Relaxed point defects in BaZnGeSe4 (Ama2)

Each is one defect in a periodic cell, named by the atoms that it adds and removes. Nearby atoms may have rearranged, and its site needn't be the most stable one. Unless it was free, the lattice is the bulk crystal's, which may come from another functional.

One Se vacancy (Ba8Ge8Se31Zn8, charge +2), loosely relaxed in r2SCAN:
55
Lattice="0 -11.0968 -6.4979 0 11.0968 -6.4979 11.3972 0 -6.4979" pbc="T T T"
Zn 8.529 -1.7 -16.752
Ge 8.479 2.462 -16.274
Se 10.286 2.71 -14.76
Se 6.639 2.734 -14.711
Se 8.575 -4.936 -14.506
Se 8.56 -1.185 -14.42
Zn 8.495 -7.244 -13.522
Zn 8.501 3.897 -13.481
Ge 8.56 -3.126 -13.031
Ba 5.78 -0.071 -13.031
Ba 11.343 -0.017 -13.036
Ge 8.494 8.007 -13.034
Se 6.732 -2.859 -11.534
Se 10.369 -2.851 -11.513
Se 10.338 8.249 -11.547
Se 6.692 8.267 -11.513
Se 2.785 -0.689 -11.352
Se 4.571 2.89 -11.43
Se 8.536 0.627 -11.261
Se 8.522 -10.459 -11.229
Se 8.55 -6.716 -11.178
Se 2.826 -4.424 -11.183
Se 8.492 4.398 -11.149
Zn 8.542 -1.69 -10.258
Zn 3.31 1.285 -10.147
Ba 5.708 -5.504 -9.828
Ge 2.82 -2.495 -9.801
Ge 8.504 2.439 -9.791
Ba 11.353 5.522 -9.828
Ba 11.302 -5.476 -9.673
Ba 5.729 5.633 -9.691
Se 4.69 -2.614 -8.339
Se 6.668 2.687 -8.3
Se 10.336 2.688 -8.28
Se 4.645 8.42 -8.253
Se 1.048 -2.766 -8.246
Se 1.02 8.42 -8.239
Se 2.821 4.917 -8.06
Se 2.869 -9.973 -7.958
Se 8.476 -4.907 -8.005
Se 2.878 -6.072 -7.923
Se 8.489 -1.149 -7.923
Se 2.814 1.129 -7.88
Ge 3.524 -8.003 -6.996
Zn 2.847 7.225 -7.006
Zn 2.955 -3.549 -6.864
Ba 11.27 -0.031 -6.573
Ge 2.85 3.14 -6.551
Ba 5.706 0.026 -6.469
Se 1.023 2.83 -5.064
Se 4.654 2.873 -5.027
Se 2.816 -0.679 -4.797
Se 2.825 -4.398 -4.649
Zn 2.838 1.629 -3.855
Ge 2.831 -2.453 -3.268

One Se vacancy (Ba8Ge8Se31Zn8, charge +1, atomic moments summing to 0.7 μB), loosely relaxed in r2SCAN:
55
Lattice="0 -11.0968 -6.4979 0 11.0968 -6.4979 11.3972 0 -6.4979" pbc="T T T"
Zn 8.553 -1.694 -16.759
Ge 8.509 2.445 -16.302
Se 6.545 2.746 -14.754
Se 10.269 2.726 -14.712
Se 8.557 -4.922 -14.528
Se 8.531 -1.164 -14.424
Zn 8.532 -7.223 -13.507
Zn 8.437 3.895 -13.485
Ge 8.542 -3.116 -13.048
Ba 5.712 -0.063 -13.004
Ba 11.333 -0.012 -13.017
Ge 8.496 8.005 -13.034
Se 10.352 8.245 -11.565
Se 6.712 -2.869 -11.548
Se 10.347 -2.855 -11.52
Se 6.705 8.255 -11.497
Se 8.613 -10.476 -11.277
Se 2.746 -0.636 -11.31
Se 8.509 0.628 -11.254
Se 4.625 2.858 -11.346
Se 8.561 -6.695 -11.17
Se 2.797 -4.377 -11.204
Se 8.485 4.395 -11.148
Zn 8.514 -1.697 -10.267
Zn 3.302 1.361 -10.108
Ba 5.622 -5.488 -9.804
Ge 2.791 -2.459 -9.796
Ge 8.488 2.441 -9.776
Ba 11.374 5.528 -9.809
Ba 11.314 -5.497 -9.686
Ba 5.687 5.581 -9.707
Se 4.668 -2.593 -8.346
Se 10.346 2.697 -8.301
Se 1.01 8.414 -8.283
Se 4.641 8.41 -8.279
Se 1.027 -2.745 -8.244
Se 6.698 2.698 -8.23
Se 8.451 -4.91 -8.01
Se 2.799 4.905 -8.013
Se 2.885 -9.903 -7.894
Se 2.764 -6.111 -7.915
Se 8.495 -1.156 -7.934
Se 2.799 1.122 -7.839
Ge 4.029 -7.945 -7.18
Zn 2.945 -3.77 -6.979
Zn 2.835 7.244 -7.027
Ba 11.341 -0.017 -6.638
Ge 2.833 3.12 -6.502
Ba 5.709 0.015 -6.448
Se 1.021 2.81 -5.004
Se 4.652 2.861 -4.996
Se 2.815 -0.672 -4.809
Se 2.817 -4.412 -4.669
Zn 2.849 1.598 -3.769
Ge 2.833 -2.461 -3.309

One Ba vacancy (Ba7Ge8Se32Zn8, charge -2), relaxed in r2SCAN:
55
Lattice="0 -11.0968 -6.4979 0 11.0968 -6.4979 11.3972 0 -6.4979" pbc="T T T"
Zn 8.614 -1.667 -16.8
Ge 8.53 2.4 -16.308
Se 6.718 2.707 -14.774
Se 10.347 2.689 -14.774
Se 8.537 -4.93 -14.481
Se 8.535 -1.149 -14.436
Zn 8.611 -7.293 -13.499
Zn 8.54 3.893 -13.536
Ge 8.534 -3.085 -13.043
Ba 5.646 0.009 -13.032
Ge 8.573 8.016 -13.045
Se 6.711 -2.836 -11.532
Se 10.338 -2.84 -11.511
Se 4.672 2.848 -11.536
Se 1.028 2.88 -11.538
Se 6.728 8.247 -11.531
Se 10.376 8.214 -11.542
Se 8.603 -10.467 -11.302
Se 2.8 -0.629 -11.293
Se 8.523 0.641 -11.269
Se 8.543 -6.721 -11.167
Se 2.855 -4.373 -11.166
Se 8.537 4.398 -11.191
Zn 2.79 1.67 -10.297
Zn 8.507 -1.669 -10.21
Ba 5.7 -5.55 -9.789
Ge 2.872 -2.401 -9.806
Ge 8.582 2.461 -9.78
Ba 5.697 5.547 -9.787
Ba 11.377 5.546 -9.766
Se 1.056 -2.693 -8.271
Se 4.685 -2.712 -8.276
Se 6.734 2.715 -8.285
Se 10.382 2.652 -8.273
Se 1.018 8.437 -8.27
Se 4.664 8.379 -8.285
Se 2.868 -6.193 -8.04
Se 8.534 -4.903 -8.047
Se 2.86 4.925 -7.973
Se 2.799 -9.966 -7.897
Se 8.599 -1.135 -7.898
Se 2.862 1.149 -7.936
Zn 2.864 -3.893 -7.034
Zn 2.788 7.285 -7
Ge 2.826 -8.019 -6.549
Ba 0.001 -0.001 -6.515
Ba 5.752 -0.014 -6.534
Ge 2.863 3.08 -6.538
Se 1.064 2.832 -5.002
Se 4.69 2.831 -5.033
Se 2.876 -0.645 -4.765
Se 2.857 -4.403 -4.692
Zn 2.898 1.659 -3.708
Ba 0.023 -5.55 -3.268
Ge 2.817 -2.466 -3.28

One Ba vacancy (Ba7Ge8Se32Zn8, charge -1, atomic moments summing to 0.6 μB), relaxed in r2SCAN:
55
Lattice="0 -11.0968 -6.4979 0 11.0968 -6.4979 11.3972 0 -6.4979" pbc="T T T"
Zn 8.612 -1.602 -16.804
Ge 8.54 2.414 -16.3
Se 6.716 2.699 -14.779
Se 10.352 2.696 -14.765
Se 8.546 -4.921 -14.496
Se 8.534 -1.143 -14.438
Zn 8.612 -7.273 -13.502
Zn 8.535 3.874 -13.522
Ge 8.553 8.018 -13.089
Ge 8.54 -3.085 -13.05
Ba 5.648 0.001 -13.032
Se 6.728 -2.822 -11.526
Se 10.343 -2.84 -11.516
Se 4.644 2.846 -11.519
Se 1.08 2.903 -11.517
Se 6.758 8.248 -11.518
Se 10.327 8.188 -11.524
Se 8.628 -10.437 -11.322
Se 2.775 -0.66 -11.318
Se 8.519 0.652 -11.274
Se 8.557 -6.716 -11.166
Se 2.841 -4.382 -11.166
Se 8.524 4.399 -11.181
Zn 2.795 1.597 -10.299
Zn 8.537 -1.647 -10.22
Ba 5.699 -5.551 -9.81
Ge 2.859 -2.415 -9.802
Ge 8.578 2.459 -9.774
Ba 5.699 5.546 -9.755
Ba 11.391 5.511 -9.744
Se 1.051 -2.703 -8.264
Se 4.684 -2.703 -8.286
Se 10.379 2.646 -8.265
Se 6.736 2.718 -8.273
Se 1.02 8.442 -8.261
Se 4.661 8.376 -8.276
Se 2.881 -6.184 -8.041
Se 8.518 -4.917 -8.047
Se 2.852 4.919 -7.99
Se 2.784 -9.98 -7.9
Se 8.613 -1.12 -7.9
Se 2.861 1.14 -7.936
Zn 2.868 -3.878 -7.025
Zn 2.787 7.271 -7.001
Ge 2.849 -8.023 -6.59
Ba 0 -0.002 -6.508
Ba 5.751 -0.005 -6.535
Ge 2.859 3.082 -6.549
Se 1.059 2.833 -5.011
Se 4.674 2.82 -5.03
Se 2.879 -0.652 -4.768
Se 2.874 -4.4 -4.685
Zn 2.869 1.647 -3.718
Ge 2.818 -2.461 -3.275
Ba 0.009 -5.517 -3.245

One Zn vacancy (Ba8Ge8Se32Zn7, charge -2), relaxed in r2SCAN:
55
Lattice="0 -11.0968 -6.4979 0 11.0968 -6.4979 11.3972 0 -6.4979" pbc="T T T"
Zn 8.526 -1.667 -16.739
Ge 8.523 2.432 -16.268
Se 10.358 2.701 -14.761
Se 6.726 2.677 -14.724
Se 8.52 -4.919 -14.498
Se 8.5 -1.139 -14.393
Zn 8.557 -7.25 -13.482
Zn 8.545 3.844 -13.484
Ge 8.542 -3.097 -13.026
Ge 8.552 7.999 -13.024
Ba 0.117 0.026 -12.891
Ba 5.584 0.028 -12.888
Se 4.856 3.092 -11.865
Se 6.743 -2.855 -11.482
Se 10.378 -2.848 -11.529
Se 10.355 8.241 -11.487
Se 6.72 8.252 -11.522
Se 8.545 -10.469 -11.275
Se 8.556 0.627 -11.269
Se 2.848 -4.396 -11.193
Se 8.53 -6.703 -11.148
Se 2.851 -0.504 -11.058
Se 8.562 4.388 -11.147
Zn 8.576 -1.672 -10.241
Ge 2.849 -2.425 -9.834
Ge 8.575 2.432 -9.764
Ba 0.06 5.477 -9.804
Ba 5.636 5.477 -9.8
Ba 0.013 -5.571 -9.739
Ba 5.679 -5.576 -9.731
Se 1.031 -2.735 -8.29
Se 4.669 -2.735 -8.293
Se 6.743 2.702 -8.257
Se 1.027 8.384 -8.281
Se 4.673 8.387 -8.284
Se 10.377 2.679 -8.226
Se 2.838 -6.191 -8.126
Se 8.573 -4.92 -7.999
Se 2.847 1.191 -7.994
Se 2.848 4.878 -7.975
Se 2.85 -9.948 -7.921
Se 8.592 -1.143 -7.896
Zn 2.849 -3.941 -7.063
Zn 2.851 7.187 -7.034
Ba 0.079 0.012 -6.589
Ba 5.618 0.012 -6.588
Ge 2.852 -7.958 -6.539
Ge 2.849 2.984 -6.544
Se 0.876 -8.032 -5.326
Se 1.023 2.835 -4.986
Se 4.677 2.836 -4.989
Se 2.848 -0.655 -4.778
Se 2.848 -4.399 -4.697
Zn 2.851 1.671 -3.746
Ge 2.849 -2.46 -3.297

One Zn vacancy (Ba8Ge8Se32Zn7, charge -1, atomic moments summing to 0.6 μB), relaxed in r2SCAN:
55
Lattice="0 -11.0968 -6.4979 0 11.0968 -6.4979 11.3972 0 -6.4979" pbc="T T T"
Zn 8.55 -1.686 -16.742
Ge 8.542 2.428 -16.27
Se 10.372 2.69 -14.76
Se 6.73 2.678 -14.747
Se 8.515 -4.924 -14.506
Se 8.462 -1.152 -14.401
Zn 8.552 -7.248 -13.496
Zn 8.548 3.845 -13.497
Ge 8.507 -3.107 -13.031
Ba 11.348 -0.024 -13.032
Ge 8.586 7.988 -13.029
Ba 0.105 0.058 -12.912
Ba 5.596 0.059 -12.909
Se 4.842 3.089 -11.879
Se 10.34 -2.875 -11.528
Se 6.704 -2.848 -11.491
Se 6.757 8.224 -11.522
Se 10.392 8.249 -11.494
Se 8.59 -10.479 -11.265
Se 8.51 0.618 -11.258
Se 8.523 -6.716 -11.158
Se 2.847 -4.234 -11.196
Se 8.571 4.378 -11.158
Se 2.848 -0.26 -10.736
Zn 8.547 -1.691 -10.244
Ge 8.555 2.43 -9.769
Ba 5.666 5.474 -9.823
Ba 5.683 -5.566 -9.744
Ge 2.851 -2.357 -9.71
Se 6.727 2.691 -8.256
Se 10.37 2.68 -8.25
Se 1.028 8.396 -8.31
Se 4.673 8.398 -8.313
Se 2.839 -6.198 -8.17
Se 1.023 -2.734 -8.224
Se 4.68 -2.735 -8.227
Se 8.579 -4.926 -8.006
Se 2.849 4.876 -8.016
Se 2.85 -9.962 -7.938
Se 8.63 -1.155 -7.904
Se 2.847 1.01 -7.913
Zn 2.85 7.223 -7.065
Zn 2.851 -3.977 -7.046
Ge 2.853 -7.959 -6.575
Ge 2.849 3.016 -6.588
Ba 5.746 -0.025 -6.534
Se 0.895 -8.036 -5.335
Se 4.664 2.811 -5.052
Se 1.036 2.81 -5.048
Se 2.849 -0.66 -4.829
Se 2.849 -4.427 -4.689
Zn 2.851 1.636 -3.774
Ba 0.032 -5.622 -3.327
Ge 2.85 -2.465 -3.333
Ba 0.009 5.535 -3.252

One Ge vacancy (Ba8Ge7Se32Zn8, charge -4), relaxed in r2SCAN:
55
Lattice="0 -11.0968 -6.4979 0 11.0968 -6.4979 11.3972 0 -6.4979" pbc="T T T"
Zn 8.561 -1.648 -16.735
Ge 8.544 2.472 -16.202
Se 6.701 2.727 -14.708
Se 10.295 2.754 -14.6
Se 8.578 -4.902 -14.477
Se 8.5 -1.129 -14.386
Zn 8.646 -7.215 -13.388
Zn 8.468 3.884 -13.392
Ge 8.532 -3.085 -13.008
Ba 0.18 0.101 -13.027
Ba 5.518 0.102 -13.025
Ge 8.568 8.013 -13.007
Se 6.725 -2.834 -11.482
Se 10.365 -2.822 -11.508
Se 6.735 8.274 -11.506
Se 10.378 8.263 -11.484
Se 2.849 -4.346 -11.291
Se 0.704 2.713 -11.305
Se 4.999 2.714 -11.304
Se 8.504 -10.433 -11.216
Se 2.848 -0.58 -11.235
Se 8.595 0.663 -11.216
Se 8.479 -6.657 -11.065
Se 8.621 4.438 -11.067
Zn 2.851 2.12 -10.589
Zn 8.54 -1.648 -10.235
Ge 2.85 -2.416 -9.863
Ba 0.066 5.411 -9.859
Ba 5.633 5.407 -9.861
Ba 5.478 -5.617 -9.651
Ge 8.554 2.471 -9.704
Ba 0.226 -5.615 -9.647
Se 1.021 -2.655 -8.353
Se 4.685 -2.653 -8.363
Se 1.021 8.373 -8.399
Se 4.68 8.371 -8.402
Se 10.405 2.724 -8.219
Se 2.846 1.207 -8.078
Se 6.811 2.758 -8.095
Se 2.849 -10.127 -7.996
Se 2.855 -6.269 -7.989
Se 8.522 -4.899 -7.979
Se 2.849 4.908 -7.979
Se 8.595 -1.128 -7.887
Zn 2.85 -4.061 -7.225
Zn 2.85 7.311 -7.107
Ba 0.043 0.011 -6.604
Ba 5.655 0.011 -6.61
Ge 2.85 3.013 -6.571
Se 2.85 -0.728 -4.982
Se 1.041 2.785 -5.04
Se 4.663 2.786 -5.049
Se 2.851 -4.431 -4.796
Zn 2.849 1.504 -3.726
Ge 2.85 -2.488 -3.428

One Ge vacancy (Ba8Ge7Se32Zn8, charge -3, atomic moments summing to 0.6 μB), relaxed in r2SCAN:
55
Lattice="0 -11.0968 -6.4979 0 11.0968 -6.4979 11.3972 0 -6.4979" pbc="T T T"
Zn 8.554 -1.655 -16.741
Ge 8.571 2.447 -16.222
Se 6.707 2.714 -14.757
Se 10.306 2.727 -14.607
Se 8.566 -4.916 -14.48
Se 8.501 -1.135 -14.393
Zn 8.635 -7.242 -13.417
Zn 8.469 3.853 -13.414
Ge 8.532 -3.091 -13.018
Ba 0.147 0.154 -12.96
Ba 5.555 0.156 -12.957
Ge 8.568 8.007 -13.02
Se 6.718 -2.828 -11.498
Se 10.362 -2.839 -11.513
Se 6.739 8.258 -11.511
Se 10.382 8.269 -11.501
Se 2.851 -4.393 -11.279
Se 0.732 2.756 -11.309
Se 4.965 2.762 -11.318
Se 8.517 -10.449 -11.244
Se 2.851 -0.607 -11.185
Se 8.582 0.647 -11.244
Se 8.518 -6.687 -11.092
Se 8.58 4.413 -11.09
Zn 2.85 2.134 -10.52
Zn 8.546 -1.657 -10.243
Ge 2.852 -2.48 -9.84
Ba 0.048 5.424 -9.818
Ba 5.653 5.423 -9.818
Ba 0.12 -5.621 -9.744
Ba 5.582 -5.621 -9.744
Ge 8.528 2.448 -9.726
Se 1.035 8.428 -8.363
Se 4.669 8.43 -8.366
Se 1.05 -2.78 -8.3
Se 4.657 -2.778 -8.306
Se 10.395 2.712 -8.264
Se 2.852 -6.432 -8.155
Se 2.85 1.19 -8.083
Se 6.795 2.727 -8.109
Se 8.534 -4.917 -7.981
Se 2.85 4.92 -7.994
Se 2.852 -9.518 -7.898
Se 8.595 -1.133 -7.895
Zn 2.854 -4.222 -7.177
Zn 2.852 7.301 -7.087
Ba 0.055 -0.025 -6.616
Ba 5.647 -0.025 -6.616
Ge 2.85 3.019 -6.599
Se 1.026 2.796 -5.087
Se 4.678 2.797 -5.092
Se 2.85 -4.454 -4.753
Se 2.85 -0.645 -4.833
Zn 2.851 1.638 -3.724
Ge 2.851 -2.492 -3.4

One interstitial Se atom (Ba8Ge8Se33Zn8, charge -2), relaxed in r2SCAN:
57
Lattice="0 -11.0968 -6.4979 0 11.0968 -6.4979 11.3972 0 -6.4979" pbc="T T T"
Zn 8.553 -1.656 -16.741
Ge 8.533 2.459 -16.292
Se 6.714 2.694 -14.771
Se 10.355 2.697 -14.78
Se 8.561 -4.865 -14.598
Se 8.566 -1.125 -14.404
Zn 8.637 -7.112 -13.511
Zn 8.548 3.85 -13.514
Ge 8.746 -3.106 -13.055
Ge 8.561 7.978 -13.014
Ba 5.7 -0.007 -12.919
Se 10.676 -3.021 -11.801
Se 6.879 -2.971 -11.604
Se 4.549 2.957 -11.615
Se 6.738 8.245 -11.503
Se 10.378 8.26 -11.504
Se 8.518 -10.445 -11.279
Se 2.594 -0.683 -11.306
Se 8.81 0.68 -11.294
Se 2.865 -4.417 -11.193
Se 8.536 4.412 -11.188
Se 8.516 -6.667 -11.146
Zn 7.719 -1.228 -10.127
Zn 3.648 1.241 -10.139
Ba 5.688 -5.545 -9.752
Ge 2.821 -2.472 -9.793
Ge 8.588 2.472 -9.78
Ba 5.704 5.535 -9.756
Se 5.689 -0.001 -9.747
Se 0.999 -2.748 -8.287
Se 10.416 2.754 -8.282
Se 1.046 8.394 -8.281
Se 4.688 8.397 -8.279
Se 4.581 -2.817 -8.202
Se 6.829 2.809 -8.19
Se 2.818 -6.231 -8.076
Se 8.552 -4.923 -8.009
Se 2.846 4.929 -8.009
Se 2.835 -9.968 -7.913
Se 8.658 -1.202 -7.894
Se 2.726 1.207 -7.898
Zn 2.767 -3.974 -7.014
Zn 2.853 7.251 -7.015
Ba 5.694 -0.004 -6.624
Ba 11.351 0.049 -6.556
Ge 2.663 -8.001 -6.544
Ba 0.045 -0.054 -6.55
Ge 2.835 3.123 -6.523
Se 0.777 -8.134 -5.226
Se 1.026 2.839 -5.004
Se 4.662 2.851 -5.02
Se 2.876 -0.648 -4.776
Se 2.884 -4.421 -4.651
Zn 2.849 1.663 -3.747
Ba 0.001 -5.552 -3.327
Ge 2.865 -2.455 -3.295
Ba 0 5.552 -3.287

One interstitial Se atom (Ba8Ge8Se33Zn8, charge -1, atomic moments summing to 0.6 μB), relaxed in r2SCAN:
57
Lattice="0 -11.0968 -6.4979 0 11.0968 -6.4979 11.3972 0 -6.4979" pbc="T T T"
Zn 8.559 -1.673 -16.748
Ge 8.54 2.444 -16.275
Se 6.712 2.694 -14.771
Se 10.361 2.704 -14.773
Se 8.502 -4.915 -14.565
Se 8.549 -1.156 -14.411
Zn 8.618 -7.179 -13.506
Zn 8.549 3.858 -13.52
Ge 8.72 -3.123 -13.052
Ba 5.702 -0.006 -12.984
Ge 8.571 7.968 -13.016
Se 10.67 -3.039 -11.834
Se 6.861 -2.942 -11.574
Se 4.564 2.929 -11.585
Se 6.746 8.223 -11.507
Se 10.386 8.245 -11.5
Se 8.55 -10.457 -11.266
Se 2.688 -0.678 -11.339
Se 8.722 0.681 -11.33
Se 8.508 -6.702 -11.158
Se 2.847 -4.438 -11.205
Se 8.553 4.434 -11.197
Zn 7.793 -1.261 -10.107
Zn 3.582 1.279 -10.111
Ba 5.698 -5.55 -9.769
Ge 2.796 -2.486 -9.841
Ge 8.61 2.486 -9.827
Ba 5.693 5.54 -9.772
Ba -0.001 -5.547 -9.737
Se 5.692 0.001 -9.633
Se 1.015 -2.721 -8.287
Se 4.611 -2.729 -8.301
Se 6.795 2.724 -8.288
Se 10.396 2.725 -8.279
Se 1.04 8.388 -8.272
Se 4.688 8.399 -8.282
Se 2.882 -6.182 -8.051
Se 8.552 -4.921 -8.022
Se 2.843 4.919 -8.027
Se 2.853 -9.939 -7.919
Se 8.651 -1.179 -7.858
Se 2.734 1.181 -7.862
Zn 2.784 -3.911 -7.012
Zn 2.856 7.234 -7.028
Ge 2.691 -7.982 -6.546
Ba 0.015 -0.047 -6.543
Ba 5.694 -0.004 -6.454
Ba 11.384 0.04 -6.544
Ge 2.824 3.131 -6.524
Se 0.781 -8.107 -5.269
Se 1.016 2.851 -5.002
Se 4.654 2.874 -5.024
Se 2.844 -0.634 -4.759
Se 2.887 -4.39 -4.666
Zn 2.845 1.683 -3.752
Ba -0.001 -5.55 -3.337
Ge 2.856 -2.443 -3.28

One interstitial Ba atom (Ba9Ge8Se32Zn8, charge +2), relaxed in r2SCAN:
57
Lattice="0 -11.0968 -6.4979 0 11.0968 -6.4979 11.3972 0 -6.4979" pbc="T T T"
Zn 8.413 -1.767 -16.753
Ge 8.521 2.452 -16.308
Se 6.701 2.674 -14.816
Se 10.334 2.653 -14.726
Se 8.576 -4.922 -14.55
Se 8.678 -1.164 -14.427
Zn 8.543 -7.221 -13.516
Zn 8.451 3.868 -13.509
Ge 8.584 -3.141 -13.051
Ba 5.739 -0.029 -13.066
Ge 8.54 7.986 -13.076
Se 6.709 -2.886 -11.614
Se 1.047 2.697 -11.565
Se 4.713 2.843 -11.558
Se 6.712 8.196 -11.561
Se 10.378 8.346 -11.572
Se 10.336 -2.93 -11.465
Se 8.583 -10.483 -11.297
Se 2.836 -0.669 -11.292
Se 8.576 -6.708 -11.175
Se 2.843 -4.442 -11.18
Se 8.464 0.606 -11.232
Se 8.513 4.394 -11.19
Zn 8.462 -1.762 -10.278
Zn 3.007 1.71 -10.255
Ba 5.709 -5.577 -9.807
Ge 2.898 -2.508 -9.811
Ge 8.501 2.461 -9.803
Ba 0.046 5.455 -9.82
Ba 11.374 5.591 -9.822
Ba 0.009 -0.03 -9.744
Ba 5.706 5.52 -9.742
Se 10.36 2.758 -8.352
Se 4.722 -2.726 -8.323
Se 1.062 8.291 -8.345
Se 4.7 8.349 -8.254
Se 1.092 -2.709 -8.221
Se 6.724 2.695 -8.249
Se 2.951 -9.963 -7.966
Se 2.818 -6.213 -8.026
Se 8.601 -4.937 -8.036
Se 8.469 -1.183 -7.967
Se 2.84 4.875 -8.044
Se 2.741 1.11 -7.93
Zn 2.983 -3.923 -7.011
Zn 2.877 7.18 -7.018
Ge 2.884 -8.04 -6.571
Ba 5.68 -0.025 -6.568
Ge 2.834 3.089 -6.556
Ba 0.015 -0.025 -5.961
Se 4.713 2.834 -5.124
Se 1.09 2.878 -4.96
Se 2.901 -4.441 -4.693
Se 2.96 -0.653 -4.723
Zn 2.966 1.717 -3.775
Ge 2.919 -2.511 -3.303
Ba 0.012 -0.023 -0.58

One interstitial Zn atom (Ba8Ge8Se32Zn9, charge +2), loosely relaxed in r2SCAN:
57
Lattice="0 -11.0968 -6.4979 0 11.0968 -6.4979 11.3972 0 -6.4979" pbc="T T T"
Zn 8.57 -1.627 -16.684
Ge 8.546 2.46 -16.283
Se 6.692 2.648 -14.789
Se 10.324 2.763 -14.731
Se 8.566 -4.923 -14.476
Se 8.541 -1.16 -14.337
Zn 8.552 -7.255 -13.475
Zn 8.44 3.713 -13.442
Ge 8.649 -3.128 -13.01
Ba 5.651 -0.008 -13.044
Ge 8.587 8.012 -12.892
Se 4.667 2.845 -11.555
Se 6.765 -2.865 -11.474
Se 10.477 -2.836 -11.525
Se 1.024 2.828 -11.532
Se 6.753 8.293 -11.451
Se 10.422 8.297 -11.472
Se 8.559 0.761 -11.357
Se 2.884 -0.637 -11.278
Se 8.582 -10.462 -11.249
Se 2.853 -4.413 -11.223
Se 8.524 4.458 -11.178
Se 8.517 -6.683 -11.145
Zn 8.864 -1.42 -10.401
Zn 2.858 1.706 -10.266
Ba 5.529 -5.801 -9.879
Ge 2.905 -2.475 -9.871
Ge 8.547 2.511 -9.775
Ba 5.676 5.531 -9.748
Zn 7.062 -2.923 -9.025
Se 1.164 -2.702 -8.279
Se 4.723 -2.741 -8.257
Se 6.732 2.7 -8.263
Se 10.368 2.703 -8.276
Se 1.011 8.393 -8.289
Se 4.66 8.401 -8.312
Se 2.807 -6.235 -8.046
Se 8.415 -4.816 -8.01
Se 8.459 -1.157 -7.954
Se 2.856 1.14 -7.954
Se 2.834 4.899 -8.033
Se 2.839 -9.97 -7.943
Zn 2.849 7.221 -7.061
Zn 2.775 -4.02 -6.985
Ge 2.837 -8.038 -6.55
Ba 0.046 0.032 -6.606
Ge 2.802 3.08 -6.574
Ba 0.044 -11.079 -6.531
Ba 5.664 0.036 -6.456
Se 4.616 2.779 -5.068
Se 0.994 2.841 -5.048
Se 2.815 -0.656 -4.796
Se 2.86 -4.427 -4.655
Zn 2.778 1.644 -3.782
Ba 0.018 -5.577 -3.275
Ge 2.826 -2.451 -3.31
Ba 0.012 5.531 -3.281

One interstitial Zn atom (Ba8Ge8Se32Zn9, charge +1, atomic moments summing to 0.6 μB), relaxed in r2SCAN:
57
Lattice="0 -11.0968 -6.4979 0 11.0968 -6.4979 11.3972 0 -6.4979" pbc="T T T"
Zn 8.562 -1.642 -16.675
Ge 8.535 2.455 -16.326
Se 6.674 2.604 -14.833
Se 10.311 2.749 -14.767
Se 8.566 -4.912 -14.471
Se 8.52 -1.143 -14.323
Zn 8.547 -7.279 -13.532
Zn 8.408 3.754 -13.517
Ge 8.619 -3.11 -12.994
Ba 5.647 -0.014 -13.031
Ge 8.673 7.949 -12.829
Se 6.75 -2.862 -11.452
Se 10.458 -2.805 -11.52
Se 1.015 2.825 -11.524
Se 4.664 2.849 -11.549
Se 8.562 0.796 -11.438
Se 6.725 8.328 -11.395
Se 8.571 -10.468 -11.272
Se 2.882 -0.637 -11.259
Se 10.532 8.406 -11.263
Se 8.509 -6.708 -11.217
Se 2.855 -4.422 -11.194
Se 8.526 4.471 -11.233
Zn 8.868 -1.348 -10.387
Zn 2.855 1.705 -10.26
Ba 5.561 -5.801 -9.871
Ba 11.358 -5.568 -9.765
Ge 2.907 -2.477 -9.842
Ge 8.543 2.522 -9.833
Ba 5.7 5.576 -9.768
Ba 11.395 5.569 -9.784
Zn 7.13 -2.951 -8.986
Se 4.745 -2.759 -8.256
Se 6.721 2.702 -8.325
Se 10.369 2.695 -8.332
Se 0.999 8.38 -8.273
Se 4.633 8.393 -8.263
Se 1.189 -2.713 -8.221
Se 8.369 -4.939 -8.139
Se 2.809 -6.234 -8.033
Se 8.455 -1.121 -8.002
Se 2.83 4.893 -8.035
Se 2.823 -9.972 -7.934
Se 2.868 1.136 -7.947
Zn 2.825 -4.015 -6.957
Zn 2.83 7.206 -7.032
Ba 0.041 0.036 -6.625
Ge 2.811 3.079 -6.57
Ge 2.83 -8.039 -6.543
Ba 5.703 0.003 -6.466
Se 4.626 2.764 -5.069
Se 1.002 2.841 -5.046
Se 2.815 -0.658 -4.781
Se 2.847 -4.434 -4.625
Zn 2.788 1.646 -3.774
Ge 2.822 -2.452 -3.287
Ba 0.007 -0.01 -0.015

One interstitial Ge atom (Ba8Ge9Se32Zn8, charge +4), loosely relaxed in r2SCAN:
57
Lattice="0 -11.0968 -6.4979 0 11.0968 -6.4979 11.3972 0 -6.4979" pbc="T T T"
Zn 8.546 -1.57 -16.683
Ge 8.576 2.453 -16.277
Se 10.392 2.701 -14.756
Se 6.772 2.558 -14.728
Se 8.588 -4.894 -14.459
Se 8.545 -1.125 -14.315
Zn 8.564 -7.203 -13.41
Ba 5.587 -0.041 -13.087
Zn 8.59 2.988 -13.148
Ge 8.7 -3.093 -13.031
Ba 0.09 0.049 -12.969
Ge 8.493 8.074 -12.862
Se 4.687 2.843 -11.607
Se 6.692 -2.999 -11.522
Se 10.518 -2.838 -11.521
Se 1.035 2.835 -11.492
Se 10.371 8.308 -11.538
Se 6.689 8.361 -11.432
Se 8.597 -10.447 -11.284
Se 2.897 -4.452 -11.256
Se 2.899 -0.618 -11.276
Se 8.536 0.849 -11.329
Se 8.518 4.434 -11.24
Se 8.501 -6.657 -11.075
Zn 9.352 -1.156 -10.366
Zn 2.906 1.761 -10.254
Ge 2.951 -2.5 -9.971
Ba 11.391 5.52 -9.853
Ba 5.673 5.513 -9.778
Ba 5.476 -5.925 -9.741
Ge 8.537 2.605 -9.689
Ba 0.034 5.5 -9.706
Ge 7.05 -2.827 -9.193
Se 4.652 8.388 -8.351
Se 1.275 -2.681 -8.31
Se 4.823 -2.717 -8.318
Se 0.99 8.422 -8.272
Se 10.371 2.735 -8.225
Se 6.726 2.77 -8.195
Se 2.708 -6.266 -8.054
Se 8.262 -4.636 -8.141
Se 8.322 -1.073 -8.104
Se 2.847 4.887 -8.057
Se 2.808 -9.972 -7.959
Se 2.908 1.151 -7.964
Zn 2.85 7.195 -7.097
Zn 2.493 -4.179 -6.898
Ba 0.132 0.026 -6.701
Ge 2.787 3.087 -6.582
Ge 2.814 -8.061 -6.547
Ba 5.621 0.116 -6.382
Se 0.955 2.829 -5.09
Se 4.566 2.798 -5.038
Se 2.783 -0.658 -4.808
Se 2.836 -4.44 -4.612
Zn 2.719 1.641 -3.793
Ge 2.79 -2.43 -3.308
